Relaxed structures: amorphous Al0.5Dy0.5O1.29N0.14 on GaN

The learned potential PET-MAD made the insulator by melting and quenching. DFT then relaxed each cell, the stacks only partly.

A periodic stack with two interfaces, and hydrogen caps where the channel is cut (Al24Dy24Ga120H18N128O69), relaxed in r2SCAN:
383
Lattice="9.5674 5.5237 0 -9.5674 5.5237 0 0 0 46.2998" pbc="T T T"
Ga 0.074 0.047 0.002
Ga -1.612 2.797 0.044
Ga 3.207 5.499 0.001
Ga -4.749 8.304 0.042
Ga 0.036 5.556 0.081
Ga -1.483 8.274 0.051
Ga 1.657 8.295 0.126
N 0.017 1.886 0.608
N -4.719 4.578 0.621
N 1.621 4.59 0.637
N 4.843 4.638 0.598
N 6.394 7.32 0.612
N -6.361 7.368 0.591
N -1.533 10.148 0.619
N -7.918 4.633 0.652
N -1.591 4.653 0.659
N 3.222 7.328 0.699
N -3.139 7.391 0.663
N 0.07 7.37 0.73
Ga 3.186 1.842 2.563
Ga 0.005 1.852 2.573
Ga -7.965 4.611 2.6
Ga -4.771 4.6 2.577
Ga -1.601 4.615 2.594
Ga 1.599 4.597 2.587
Ga 4.796 4.615 2.573
Ga 7.976 4.61 2.58
Ga -3.182 7.363 2.595
Ga 0.006 7.364 2.64
Ga 3.196 7.356 2.616
Ga 6.376 7.353 2.574
N 0 0 3.237
N -4.784 2.762 3.237
N -1.595 2.762 3.237
N 1.595 2.762 3.237
N 4.784 2.762 3.237
N -6.378 5.524 3.237
N -3.189 5.524 3.237
N 0 5.524 3.237
N 3.189 5.524 3.237
N 6.378 5.524 3.237
N -1.595 8.286 3.237
N 1.595 8.286 3.237
Ga 0 0 5.194
Ga -4.784 2.762 5.194
Ga -1.595 2.762 5.194
Ga 1.595 2.762 5.194
Ga 4.784 2.762 5.194
Ga -6.378 5.524 5.194
Ga -3.189 5.524 5.194
Ga 0 5.524 5.194
Ga 3.189 5.524 5.194
Ga 6.378 5.524 5.194
Ga -1.595 8.286 5.194
Ga 1.595 8.286 5.194
N -3.189 1.841 5.834
N 0 1.841 5.834
N 3.189 1.841 5.834
N -7.973 4.603 5.834
N -4.784 4.603 5.834
N -1.595 4.603 5.834
N 1.595 4.603 5.834
N 4.784 4.603 5.834
N 7.973 4.603 5.834
N -3.189 7.365 5.834
N 0 7.365 5.834
N 3.189 7.365 5.834
Ga -3.189 1.841 7.791
Ga 0 1.841 7.791
Ga 3.189 1.841 7.791
Ga -7.973 4.603 7.791
Ga -4.784 4.603 7.791
Ga -1.595 4.603 7.791
Ga 1.595 4.603 7.791
Ga 4.784 4.603 7.791
Ga 7.973 4.603 7.791
Ga -3.189 7.365 7.791
Ga 0 7.365 7.791
Ga 3.189 7.365 7.791
N 0 0 8.432
N -4.784 2.762 8.432
N -1.595 2.762 8.432
N 1.595 2.762 8.432
N 4.784 2.762 8.432
N -6.378 5.524 8.432
N -3.189 5.524 8.432
N 0 5.524 8.432
N 3.189 5.524 8.432
N 6.378 5.524 8.432
N -1.595 8.286 8.432
N 1.595 8.286 8.432
Ga 0 0 10.389
Ga -4.784 2.762 10.389
Ga -1.595 2.762 10.389
Ga 1.595 2.762 10.389
Ga 4.784 2.762 10.389
Ga -6.378 5.524 10.389
Ga -3.189 5.524 10.389
Ga 0 5.524 10.389
Ga 3.189 5.524 10.389
Ga 6.378 5.524 10.389
Ga -1.595 8.286 10.389
Ga 1.595 8.286 10.389
N -3.189 1.841 11.029
N 0 1.841 11.029
N 3.189 1.841 11.029
N -7.973 4.603 11.029
N -4.784 4.603 11.029
N -1.595 4.603 11.029
N 1.595 4.603 11.029
N 4.784 4.603 11.029
N 7.973 4.603 11.029
N -3.189 7.365 11.029
N 0 7.365 11.029
N 3.189 7.365 11.029
H -3.189 1.841 12.049
H 0 1.841 12.049
H 3.189 1.841 12.049
H -7.973 4.603 12.049
H -1.595 4.603 12.049
H 4.784 4.603 12.049
H -3.189 7.365 12.049
H 0 7.365 12.049
H 3.189 7.365 12.049
H -3.189 1.841 16.009
H 0 1.841 16.009
H 3.189 1.841 16.009
H -7.973 4.603 16.009
H -1.595 4.603 16.009
H 4.784 4.603 16.009
H -3.189 7.365 16.009
H 0 7.365 16.009
H 3.189 7.365 16.009
N -3.189 1.841 17.029
N 0 1.841 17.029
N 3.189 1.841 17.029
N -7.973 4.603 17.029
N -4.784 4.603 17.029
N -1.595 4.603 17.029
N 1.595 4.603 17.029
N 4.784 4.603 17.029
N 7.973 4.603 17.029
N -3.189 7.365 17.029
N 0 7.365 17.029
N 3.189 7.365 17.029
Ga 0 0 17.669
Ga -4.784 2.762 17.669
Ga -1.595 2.762 17.669
Ga 1.595 2.762 17.669
Ga 4.784 2.762 17.669
Ga -6.378 5.524 17.669
Ga -3.189 5.524 17.669
Ga 0 5.524 17.669
Ga 3.189 5.524 17.669
Ga 6.378 5.524 17.669
Ga -1.595 8.286 17.669
Ga 1.595 8.286 17.669
N 0 0 19.626
N -4.784 2.762 19.626
N -1.595 2.762 19.626
N 1.595 2.762 19.626
N 4.784 2.762 19.626
N -6.378 5.524 19.626
N -3.189 5.524 19.626
N 0 5.524 19.626
N 3.189 5.524 19.626
N 6.378 5.524 19.626
N -1.595 8.286 19.626
N 1.595 8.286 19.626
Ga -3.189 1.841 20.266
Ga 0 1.841 20.266
Ga 3.189 1.841 20.266
Ga -7.973 4.603 20.266
Ga -4.784 4.603 20.266
Ga -1.595 4.603 20.266
Ga 1.595 4.603 20.266
Ga 4.784 4.603 20.266
Ga 7.973 4.603 20.266
Ga -3.189 7.365 20.266
Ga 0 7.365 20.266
Ga 3.189 7.365 20.266
N -3.189 1.841 22.223
N 0 1.841 22.223
N 3.189 1.841 22.223
N -7.973 4.603 22.223
N -4.784 4.603 22.223
N -1.595 4.603 22.223
N 1.595 4.603 22.223
N 4.784 4.603 22.223
N 7.973 4.603 22.223
N -3.189 7.365 22.223
N 0 7.365 22.223
N 3.189 7.365 22.223
Ga 0 0 22.863
Ga -4.784 2.762 22.863
Ga -1.595 2.762 22.863
Ga 1.595 2.762 22.863
Ga 4.784 2.762 22.863
Ga -6.378 5.524 22.863
Ga -3.189 5.524 22.863
Ga 0 5.524 22.863
Ga 3.189 5.524 22.863
Ga 6.378 5.524 22.863
Ga -1.595 8.286 22.863
Ga 1.595 8.286 22.863
N 0 0 24.82
N -4.784 2.762 24.82
N -1.595 2.762 24.82
N 1.595 2.762 24.82
N 4.784 2.762 24.82
N -6.378 5.524 24.82
N -3.189 5.524 24.82
N 0 5.524 24.82
N 3.189 5.524 24.82
N 6.378 5.524 24.82
N -1.595 8.286 24.82
N 1.595 8.286 24.82
Ga -4.794 4.613 25.448
Ga 4.778 4.599 25.431
Ga -3.189 1.846 25.451
Ga -0.006 1.839 25.478
Ga 3.177 1.841 25.477
Ga -7.976 4.604 25.509
Ga -1.602 4.6 25.457
Ga 1.589 4.603 25.459
Ga -3.188 7.359 25.471
Ga -0.005 7.376 25.492
Ga 3.182 7.359 25.465
Ga -1.588 10.12 25.459
N -0.054 1.829 27.43
N 3.129 1.86 27.439
N -4.844 4.621 27.362
N -1.635 4.589 27.394
N 1.551 4.618 27.397
N 4.756 4.571 27.362
N -3.219 7.333 27.44
N 3.163 7.323 27.422
N 6.347 7.367 27.408
N -1.62 10.097 27.391
N -0.042 7.4 27.472
N 1.563 10.123 27.486
Ga -4.835 2.791 27.976
Ga -1.642 2.758 28.039
Ga -0.052 5.542 28.016
Ga 3.17 5.471 28.015
Ga 6.346 5.51 27.953
Ga -4.815 8.259 27.981
Ga 1.509 2.782 28.096
Ga -6.397 5.528 28.115
Ga -3.239 5.478 28.071
Ga 9.496 5.504 28.119
Ga -1.66 8.289 28.112
Ga 1.601 8.276 28.128
O -4.831 2.864 29.794
O 6.35 5.296 29.761
O -0.239 5.498 29.849
O 4.767 2.833 29.942
O -3.419 5.207 29.865
O 3.344 5.191 29.896
O 9.308 5.607 29.941
O -6.387 5.739 29.941
O -1.71 2.913 29.992
N 1.401 2.981 30.004
O 1.72 8.022 29.951
O -1.911 8.303 30.014
Al 6.239 3.732 30.529
Al 3.091 3.551 30.559
Al -0.156 3.886 30.556
Al -3.4 3.505 30.679
Dy 1.413 0.914 31.086
Dy 3.464 7.007 31.056
Dy 0.005 7.406 31.113
Dy -4.802 6.174 31.38
Dy 7.61 6.246 31.37
O 5.885 7.536 31.822
O 1.574 6.208 32.04
O 3.3 2.748 32.077
O -0.535 4.07 32.233
O 6.231 4.343 32.193
O -3.476 4.525 32.201
O -0.212 1.197 32.526
O -6.93 5.95 32.854
Al -1.913 4.882 32.955
O 0.451 8.703 32.966
O 3.863 6.076 33.223
O -1.39 6.563 33.267
Al 5.22 4.952 33.547
Al 2.125 5.648 33.584
O -4.445 6.66 33.608
Al -6.076 7.44 33.657
Dy -4.218 2.571 33.916
Dy 0.06 2.696 34.1
Al -0.092 7.495 34.127
O -2.093 3.64 34.22
Dy 1.481 10.179 34.278
O 4.535 3.605 34.445
O -5.978 3.754 34.36
O 1.735 4.112 34.363
O 6.245 6.06 34.473
O 1.242 6.597 34.822
Dy -2.983 7.695 34.958
O -0.011 0.743 35.287
N -6.632 7.073 35.426
O -0.904 8.343 35.41
Dy -5.088 5.289 35.65
Al -2.194 4.157 35.94
Al 3.698 3.147 35.998
N -2.852 5.835 36.084
O -3.741 3.148 36.175
Dy 7.559 6.404 36.161
N -0.577 3.341 36.41
Dy 1.039 5.021 36.453
O 1.449 9.924 36.662
O -4.328 8.305 36.756
Dy 1.428 0.961 37.021
O 2.809 4.052 37.208
O 7.446 4.641 37.361
Dy -0.238 8.608 37.506
O -4.796 5.109 37.827
Al -3.91 3.289 38.022
Al -3.115 5.976 38.023
O 0.397 6.477 37.953
Al -3.36 9.048 37.984
O -2.655 1.894 38.102
Al -0.999 2.976 38.193
O -2.286 7.62 38.211
O -2.357 4.296 38.364
O -0.256 1.243 38.542
O 2.463 1.587 39.186
O -4.949 3.029 39.415
N 0.179 3.652 39.526
Dy 3.296 3.787 39.509
Al 0.467 5.546 39.508
N 5.572 4.159 39.578
Dy 7.311 5.821 39.575
O 2.222 5.698 39.833
O -0.709 9.547 39.76
Al 0.803 1.896 39.864
O -3.528 6.045 39.908
Dy -5.682 5.307 39.969
O -0.78 6.212 40.545
Dy -2.244 7.819 40.472
Dy 3.172 7.443 40.632
O 2.152 9.391 40.56
Dy -2.163 4.251 40.749
Al 0.55 9.972 40.925
O -2.336 1.86 41.08
O 0.72 0.713 41.218
O 2.933 3.606 41.79
O -5.714 6.078 42.053
O -3.865 4.037 42.287
O 4.316 6.566 42.337
O -3.14 8.44 42.343
O -0.839 4.245 42.451
O 1.636 6.9 42.539
O -0.093 9.305 42.456
Dy 4.708 4.272 42.838
Dy 1.281 4.607 42.936
Dy -3.27 2.029 43.046
Dy -7.601 6.523 43.173
Al -4.715 5.253 43.279
Al 0.395 7.843 43.525
Al 3.134 7.088 43.746
Al -1.149 10.056 43.809
Al -1.616 4.724 43.929
Al -2.946 7.66 43.906
O 6.843 5.428 44.167
O 1.609 2.813 44.334
N -3.125 5.826 44.256
O -6.125 5.408 44.446
O 3.112 5.412 44.418
O -9.412 5.56 44.438
O -0.127 5.58 44.532
O 4.539 7.95 44.496
N -1.267 8.3 44.456
O -4.448 8.412 44.536
O -1.995 3.118 44.579
O 1.781 8.095 44.608
Ga 1.61 2.785 46.192
Ga 6.462 5.506 46.193
Ga -3.182 5.577 46.232
Ga -6.301 5.495 46.278
Ga 4.787 8.246 46.293

A periodic stack with two interfaces, and hydrogen caps where the channel is cut (Al24Dy24Ga120H18N128O69), relaxed in r2SCAN:
383
Lattice="9.5674 5.5237 0 -9.5674 5.5237 0 0 0 46.9324" pbc="T T T"
Ga 1.629 8.276 0.045
Ga -4.747 8.297 0.192
Ga 1.567 2.76 0.364
Ga -0.044 5.556 0.365
N -3.172 1.848 0.557
N -0.017 1.79 0.606
N -4.792 4.638 0.583
N -1.651 4.611 0.58
N 7.92 4.622 0.556
N 4.776 4.653 0.616
N 3.221 7.308 0.607
N 3.173 1.867 0.704
N -7.938 4.598 0.664
N 1.542 4.607 0.742
N -3.145 7.354 0.694
N -0.003 7.394 0.681
Ga -4.786 4.608 2.538
Ga 7.951 4.606 2.521
Ga 6.371 7.354 2.528
Ga -0.026 1.816 2.607
Ga -7.964 4.608 2.584
Ga -1.632 4.594 2.596
Ga 4.792 4.628 2.568
Ga -6.365 7.348 2.649
Ga -3.167 7.355 2.6
Ga -0.005 7.4 2.631
Ga 3.201 7.359 2.559
Ga 1.607 4.616 2.692
N 0 0 3.237
N -4.784 2.762 3.237
N -1.595 2.762 3.237
N 1.595 2.762 3.237
N 4.784 2.762 3.237
N -6.378 5.524 3.237
N -3.189 5.524 3.237
N 0 5.524 3.237
N 3.189 5.524 3.237
N 6.378 5.524 3.237
N -1.595 8.286 3.237
N 1.595 8.286 3.237
Ga 0 0 5.194
Ga -4.784 2.762 5.194
Ga -1.595 2.762 5.194
Ga 1.595 2.762 5.194
Ga 4.784 2.762 5.194
Ga -6.378 5.524 5.194
Ga -3.189 5.524 5.194
Ga 0 5.524 5.194
Ga 3.189 5.524 5.194
Ga 6.378 5.524 5.194
Ga -1.595 8.286 5.194
Ga 1.595 8.286 5.194
N -3.189 1.841 5.834
N 0 1.841 5.834
N 3.189 1.841 5.834
N -7.973 4.603 5.834
N -4.784 4.603 5.834
N -1.595 4.603 5.834
N 1.595 4.603 5.834
N 4.784 4.603 5.834
N 7.973 4.603 5.834
N -3.189 7.365 5.834
N 0 7.365 5.834
N 3.189 7.365 5.834
Ga -3.189 1.841 7.792
Ga 0 1.841 7.792
Ga 3.189 1.841 7.792
Ga -7.973 4.603 7.792
Ga -4.784 4.603 7.792
Ga -1.595 4.603 7.792
Ga 1.595 4.603 7.792
Ga 4.784 4.603 7.792
Ga 7.973 4.603 7.792
Ga -3.189 7.365 7.792
Ga 0 7.365 7.792
Ga 3.189 7.365 7.792
N 0 0 8.432
N -4.784 2.762 8.432
N -1.595 2.762 8.432
N 1.595 2.762 8.432
N 4.784 2.762 8.432
N -6.378 5.524 8.432
N -3.189 5.524 8.432
N 0 5.524 8.432
N 3.189 5.524 8.432
N 6.378 5.524 8.432
N -1.595 8.286 8.432
N 1.595 8.286 8.432
Ga 0 0 10.389
Ga -4.784 2.762 10.389
Ga -1.595 2.762 10.389
Ga 1.595 2.762 10.389
Ga 4.784 2.762 10.389
Ga -6.378 5.524 10.389
Ga -3.189 5.524 10.389
Ga 0 5.524 10.389
Ga 3.189 5.524 10.389
Ga 6.378 5.524 10.389
Ga -1.595 8.286 10.389
Ga 1.595 8.286 10.389
N -3.189 1.841 11.029
N 0 1.841 11.029
N 3.189 1.841 11.029
N -7.973 4.603 11.029
N -4.784 4.603 11.029
N -1.595 4.603 11.029
N 1.595 4.603 11.029
N 4.784 4.603 11.029
N 7.973 4.603 11.029
N -3.189 7.365 11.029
N 0 7.365 11.029
N 3.189 7.365 11.029
H -3.189 1.841 12.049
H 0 1.841 12.049
H 3.189 1.841 12.049
H -7.973 4.603 12.049
H -1.595 4.603 12.049
H 4.784 4.603 12.049
H -3.189 7.365 12.049
H 0 7.365 12.049
H 3.189 7.365 12.049
H -3.189 1.841 16.009
H 0 1.841 16.009
H 3.189 1.841 16.009
H -7.973 4.603 16.009
H -1.595 4.603 16.009
H 4.784 4.603 16.009
H -3.189 7.365 16.009
H 0 7.365 16.009
H 3.189 7.365 16.009
N -3.189 1.841 17.029
N 0 1.841 17.029
N 3.189 1.841 17.029
N -7.973 4.603 17.029
N -4.784 4.603 17.029
N -1.595 4.603 17.029
N 1.595 4.603 17.029
N 4.784 4.603 17.029
N 7.973 4.603 17.029
N -3.189 7.365 17.029
N 0 7.365 17.029
N 3.189 7.365 17.029
Ga 0 0 17.669
Ga -4.784 2.762 17.669
Ga -1.595 2.762 17.669
Ga 1.595 2.762 17.669
Ga 4.784 2.762 17.669
Ga -6.378 5.524 17.669
Ga -3.189 5.524 17.669
Ga 0 5.524 17.669
Ga 3.189 5.524 17.669
Ga 6.378 5.524 17.669
Ga -1.595 8.286 17.669
Ga 1.595 8.286 17.669
N 0 0 19.626
N -4.784 2.762 19.626
N -1.595 2.762 19.626
N 1.595 2.762 19.626
N 4.784 2.762 19.626
N -6.378 5.524 19.626
N -3.189 5.524 19.626
N 0 5.524 19.626
N 3.189 5.524 19.626
N 6.378 5.524 19.626
N -1.595 8.286 19.626
N 1.595 8.286 19.626
Ga -3.189 1.841 20.266
Ga 0 1.841 20.266
Ga 3.189 1.841 20.266
Ga -7.973 4.603 20.266
Ga -4.784 4.603 20.266
Ga -1.595 4.603 20.266
Ga 1.595 4.603 20.266
Ga 4.784 4.603 20.266
Ga 7.973 4.603 20.266
Ga -3.189 7.365 20.266
Ga 0 7.365 20.266
Ga 3.189 7.365 20.266
N -3.189 1.841 22.223
N 0 1.841 22.223
N 3.189 1.841 22.223
N -7.973 4.603 22.223
N -4.784 4.603 22.223
N -1.595 4.603 22.223
N 1.595 4.603 22.223
N 4.784 4.603 22.223
N 7.973 4.603 22.223
N -3.189 7.365 22.223
N 0 7.365 22.223
N 3.189 7.365 22.223
Ga 0 0 22.863
Ga -4.784 2.762 22.863
Ga -1.595 2.762 22.863
Ga 1.595 2.762 22.863
Ga 4.784 2.762 22.863
Ga -6.378 5.524 22.863
Ga -3.189 5.524 22.863
Ga 0 5.524 22.863
Ga 3.189 5.524 22.863
Ga 6.378 5.524 22.863
Ga -1.595 8.286 22.863
Ga 1.595 8.286 22.863
N 0 0 24.82
N -4.784 2.762 24.82
N -1.595 2.762 24.82
N 1.595 2.762 24.82
N 4.784 2.762 24.82
N -6.378 5.524 24.82
N -3.189 5.524 24.82
N 0 5.524 24.82
N 3.189 5.524 24.82
N 6.378 5.524 24.82
N -1.595 8.286 24.82
N 1.595 8.286 24.82
Ga 1.582 4.608 25.446
Ga -6.373 7.362 25.449
Ga 3.188 7.382 25.44
Ga -0.005 1.839 25.468
Ga -7.971 4.607 25.455
Ga -4.786 4.604 25.503
Ga -1.589 4.598 25.509
Ga 4.806 4.603 25.454
Ga 7.972 4.605 25.477
Ga -3.184 7.361 25.491
Ga -0.001 7.356 25.469
Ga 6.376 7.361 25.513
N 0.008 1.832 27.426
N -7.964 4.61 27.385
N 1.595 4.611 27.376
N 4.846 4.617 27.404
N 7.99 4.617 27.406
N 0.008 7.327 27.39
N -6.357 7.365 27.378
N 3.178 7.399 27.371
N -4.796 4.603 27.477
N -1.576 4.568 27.487
N -3.18 7.348 27.461
N 6.366 7.359 27.5
Ga 3.213 5.554 27.866
Ga 1.61 2.759 27.965
Ga 4.793 2.774 28.009
Ga 1.568 8.294 28.008
Ga 0.024 11.029 28.038
Ga -1.572 2.716 28.138
Ga -6.413 5.535 28.087
Ga -3.172 5.497 28.112
Ga 0.027 5.523 28.142
Ga -1.547 8.282 28.098
Ga 4.735 8.276 28.12
Ga 6.429 5.514 28.161
O 3.279 5.521 29.699
O 1.772 2.906 29.804
O 1.533 8.387 29.835
O 4.606 2.955 29.901
O -9.411 5.482 29.914
O -6.551 5.785 29.914
N -1.363 8.373 29.922
O -1.528 2.447 30.016
O -3.213 5.388 29.988
O 0.025 5.436 29.998
O 4.558 8.168 29.975
O 6.75 5.425 30.05
Al 3.164 3.895 30.327
Al 0.206 9.187 30.795
Al -2.517 9.385 30.897
Al -1.318 0.78 31.011
Al -7.939 6.105 31.092
Dy -4.803 6.488 31.09
Dy 2.878 7.172 31.053
Dy -3.303 3.317 31.153
Dy -1.34 6.587 31.35
Dy 0.366 3.726 31.37
O 0.194 1.553 31.85
O 2.526 4.345 31.885
O -3.21 8.07 31.941
O -1.205 10.149 31.923
O 1.437 10.086 32.018
O -1.567 4.434 32.225
O 0.161 7.903 32.195
O -6.642 6.828 32.295
O -2.501 1.504 32.446
O -4.255 4.842 32.641
O 4.13 7.091 32.878
Al 5.665 6.346 33.332
Al 0.192 9.319 33.433
O 5.757 4.6 33.546
Dy 3.14 3.16 33.597
Al -2.703 4.859 33.575
Al -2.9 8.385 33.687
O -2.217 6.533 33.831
Dy -6.769 5.093 33.897
Dy -0.554 1.826 33.989
O 0.883 3.494 34.06
O 1.742 8.661 34.284
O -9.173 5.386 34.457
O -1.319 8.852 34.549
O -2.341 3.526 34.646
O -4.335 8.022 34.769
O -6.754 6.997 35.045
O 2.977 4.858 35.079
O 5.512 6.789 35.136
Dy 3.016 7.164 35.058
Al 1.31 4.335 35.635
Dy 5.186 4.564 35.809
N -5.285 4.862 35.794
Al -2.843 2.377 35.871
Al -4.862 6.746 35.914
Dy -1.222 7.017 35.883
O -1.299 1.472 36.093
O 0.684 5.916 36.145
O -3.175 6.292 36.65
Dy -0.528 10.322 36.578
Al 2.203 1.619 36.695
N 1.247 3.138 37.027
O 6.925 4.485 37.008
Al -3.91 4.745 37.076
O 2.768 8.109 37.052
Al -6.368 4.291 37.216
O -5.703 7.561 37.304
O -7.735 5.51 37.408
O -0.243 8.257 37.404
N -2.969 3.205 37.473
O 4.254 5.278 37.654
Dy -0.74 2.673 38.076
Dy 1.346 7.056 38.271
N -5.096 4.573 38.627
Dy 3.124 3.691 38.667
Dy 6.152 5.521 38.751
O 8.356 6.149 38.812
Al -3.768 3.372 39.164
O 0.846 2.156 39.765
O 1.851 5.125 39.754
Dy -6.579 5.779 39.941
O 5.426 7.34 40.002
O 4.914 4.474 40.143
Al -0.178 0.782 40.233
O -2.291 3.482 40.174
O 1.999 7.835 40.228
O 0.844 10.463 40.418
O 3.626 2.211 40.489
Dy 3.611 6.348 40.99
Al -2.796 2.126 41.327
Al 1.56 9.133 41.307
Al 4.534 3.369 41.432
Dy 1.061 3.689 41.405
O -1.109 1.511 41.557
O -6.546 4.562 41.772
O 3.091 4.296 42.2
O 5.853 6.14 42.269
O -0.019 5.037 42.848
O -3.193 2.96 42.862
N -3.992 8.624 42.919
O 0.847 8.692 42.868
N 3.449 7.247 43.026
O 1.331 2.274 43.148
O 8.162 4.779 43.065
Al 6.434 4.767 43.238
Dy -0.481 1.264 43.678
Dy -1.936 4.476 43.702
Al 5.203 7.239 43.694
Dy 1.608 6.446 43.787
Dy -6.531 3.912 43.875
Dy 3.195 3.03 44.031
Al -0.391 9.247 44.063
Al -3.275 7.655 44.386
O 6.064 5.794 44.811
O -3.13 5.858 44.918
N -1.598 8.18 44.938
O -4.744 2.921 45.04
O -1.235 2.908 45.047
O -6.476 5.812 45.04
O 0.132 10.702 45.074
O 2.604 4.892 45.17
O 1.581 8.151 45.187
O -4.67 8.139 45.356
Ga 6.329 5.555 46.698
Ga -4.778 2.783 46.847
Ga -1.586 2.758 46.847
Ga -6.394 5.575 46.815
Ga -3.253 5.598 46.798
Ga -1.599 8.281 46.792
Ga 3.146 5.462 46.853
Ga 0.028 10.945 46.888
